Relaxed structures: I4/mmm Na3PaF8(112) on Fd-3m Si(111)

1 cell of Na3PaF8(112) on 4 of Si(111), with [11-1] along [1-21]; the film is strained by +1.4% and +1.2% in the plane and −2.0% along its normal. The learned potential PET-MAD placed the film on the substrate, for up to three pairs of terminations. DFT then relaxed up to 6 Å on each side of the interface, with the rest of the substrate held and the rest of the film rigid, and the same atoms of each slab alone.

The interface (48 F, 4 H, 18 Na, 6 Pa and 64 Si atoms), relaxed in r2SCAN+rVV10:
140
Lattice="0 6.6516 0 -7.6806 0 0 0 0 60.48" pbc="T T F"
H -7.669 0.006 7.933
H -3.829 0.006 7.933
H -5.749 3.332 7.933
H -1.909 3.332 7.933
Si -7.672 0.004 9.426
Si -3.832 0.004 9.426
Si -5.752 3.33 9.426
Si -1.912 3.33 9.426
Si -5.753 1.111 10.182
Si -1.913 1.111 10.182
Si -7.673 4.437 10.182
Si -3.833 4.437 10.182
Si -5.751 1.112 12.532
Si -1.911 1.112 12.532
Si -7.671 4.438 12.532
Si -3.831 4.438 12.532
Si -7.671 2.22 13.311
Si -3.831 2.22 13.311
Si -5.751 5.546 13.311
Si -1.911 5.546 13.311
Si -3.84 2.217 15.658
Si 0 2.217 15.658
Si -5.76 5.543 15.658
Si -1.92 5.543 15.658
Si -3.84 0 16.442
Si 0 0 16.442
Si -5.76 3.326 16.442
Si -1.92 3.326 16.442
Si -3.84 0 18.793
Si 0 0 18.793
Si -5.76 3.326 18.793
Si -1.92 3.326 18.793
Si -5.76 1.109 19.577
Si -1.92 1.109 19.577
Si -3.84 4.434 19.577
Si 0 4.434 19.577
Si -5.76 1.109 21.929
Si -1.92 1.109 21.929
Si -3.84 4.434 21.929
Si 0 4.434 21.929
Si -3.84 2.217 22.713
Si 0 2.217 22.713
Si -5.76 5.543 22.713
Si -1.92 5.543 22.713
Si -3.84 2.217 25.065
Si 0 2.217 25.065
Si -5.76 5.543 25.065
Si -1.92 5.543 25.065
Si -3.84 0 25.849
Si 0 0 25.849
Si -5.76 3.326 25.849
Si -1.92 3.326 25.849
Si -3.841 0.023 28.209
Si -0.001 0.002 28.202
Si -5.764 3.321 28.191
Si -1.914 3.322 28.194
Si -3.84 4.446 28.941
Si -5.773 1.116 29
Si -1.911 1.117 29.002
Si -7.677 4.435 28.969
Si -7.676 4.306 31.32
Si -3.838 4.467 31.292
Si -5.867 1.174 31.362
Si -1.82 1.173 31.363
Si -3.846 2.238 31.992
Si -1.857 5.546 31.982
Si -5.816 5.551 31.983
Si -0.003 2.233 32.462
F -3.817 0.028 33.263
F -3.863 2.466 33.695
F -1.733 5.418 33.701
F -5.919 5.455 33.729
Na -5.891 3.312 35.027
Na -1.838 3.287 35.019
Na -0.054 6.617 35.053
Pa -3.92 6.587 35.339
F -2.046 1.028 35.582
F -5.762 1.086 35.59
F -3.839 4.423 35.607
F -0.026 4.449 35.818
F -1.824 3.316 37.321
F -5.9 3.355 37.338
F -0.051 6.537 37.346
F -3.94 6.595 37.48
Pa -0.045 4.41 38.163
Na -5.881 1.104 38.275
Na -1.874 1.09 38.296
Na -3.892 4.32 38.253
F -1.889 5.439 38.814
F -0.022 2.309 38.891
F -5.93 5.463 38.863
F -3.844 2.164 39.003
F -0.086 4.422 40.377
F -5.688 1.123 40.538
F -3.964 4.283 40.514
F -2.012 1.087 40.567
Pa -3.885 2.173 41.237
Na -0.04 2.173 41.238
Na -1.997 5.503 41.217
Na -5.778 5.496 41.258
F -2.085 3.228 41.927
F -5.76 3.254 41.913
F -3.815 0.065 41.955
F -7.678 6.578 42.099
F -3.927 2.198 43.412
F -0.124 2.059 43.549
F -5.852 5.515 43.601
F -1.848 5.551 43.573
Na -5.837 3.279 44.252
Na -1.938 3.272 44.292
Na -3.88 6.6 44.272
Pa -0.045 6.601 44.272
F -1.919 1.03 44.948
F -5.926 1.004 44.961
F -7.656 4.493 44.989
F -3.838 4.354 45.133
F -0.086 6.625 46.446
F -5.665 3.274 46.609
F -3.915 6.521 46.607
F -2.071 3.298 46.658
Na -0.045 4.285 47.303
Pa -3.889 4.418 47.331
Na -5.81 1.057 47.402
Na -2.002 1.068 47.372
F -5.772 5.425 47.968
F -2.049 5.461 47.989
F -3.884 2.378 48.193
F -0.067 1.961 48.324
F -0.101 4.189 49.58
F -3.909 4.62 49.567
F -5.826 1.035 49.862
F -2.019 1.032 49.867
Na -6.015 5.428 50.269
Na -1.833 5.429 50.295
Na -3.925 2.35 50.421
Pa -0.089 2.118 50.541
F -5.927 3.277 51.074
F -1.93 3.268 51.099
F -0.081 6.632 51.151
F -0.073 2.186 52.607

The strained slab of I4/mmm Na3PaF8(112) alone (48 F, 18 Na and 6 Pa atoms), relaxed in r2SCAN+rVV10:
72
Lattice="0 6.6516 0 -7.6806 0 0 0 0 33.6" pbc="T T F"
F -3.854 0.074 6.979
F -3.864 2.19 8.509
F -5.658 5.525 8.462
F -2.057 5.522 8.465
Pa -3.858 0.042 9.025
Na -0.02 6.404 9.124
Na -5.609 3.376 9.292
Na -2.117 3.372 9.282
F -5.798 1.077 9.702
F -1.928 1.077 9.699
F -0.027 4.181 10.014
F -3.857 4.644 9.995
F -3.868 0.192 11.235
F -0.046 6.402 11.391
F -1.868 3.345 11.566
F -5.872 3.367 11.582
Na -5.81 1.078 12.148
Na -1.929 1.069 12.174
Pa -0.045 4.376 12.239
Na -3.886 4.493 12.253
F -0.026 2.289 12.948
F -5.953 5.493 12.943
F -1.85 5.474 12.911
F -3.84 2.173 13.12
F -0.085 4.43 14.425
F -5.687 1.131 14.586
F -2.011 1.095 14.615
F -3.963 4.291 14.563
Pa -3.884 2.181 15.286
Na -0.039 2.181 15.286
Na -5.777 5.504 15.306
Na -1.996 5.511 15.265
F -3.814 0.073 16.003
F -2.084 3.236 15.975
F -5.758 3.262 15.962
F -7.677 6.586 16.147
F -3.926 2.206 17.46
F -0.123 2.067 17.597
F -5.851 5.523 17.649
F -1.847 5.559 17.621
Na -5.836 3.287 18.3
Na -1.936 3.28 18.34
Na -3.879 6.608 18.321
Pa -0.044 6.609 18.32
F -5.925 1.012 19.009
F -1.918 1.038 18.996
F -7.655 4.501 19.037
F -3.837 4.362 19.181
F -0.085 6.633 20.494
F -5.664 3.282 20.658
F -2.069 3.306 20.706
F -3.914 6.529 20.655
Na -5.809 1.065 21.45
Na -2.001 1.076 21.42
Na -0.044 4.293 21.351
Pa -3.888 4.426 21.379
F -5.771 5.433 22.016
F -2.048 5.469 22.037
F -3.882 2.386 22.242
F -0.066 1.969 22.372
F -0.1 4.197 23.628
F -3.908 4.628 23.616
F -5.825 1.043 23.91
F -2.018 1.04 23.915
Na -6.014 5.436 24.318
Na -1.832 5.437 24.343
Na -3.924 2.358 24.469
Pa -0.088 2.126 24.589
F -5.926 3.285 25.122
F -1.928 3.276 25.147
F -0.08 6.64 25.199
F -0.072 2.194 26.655
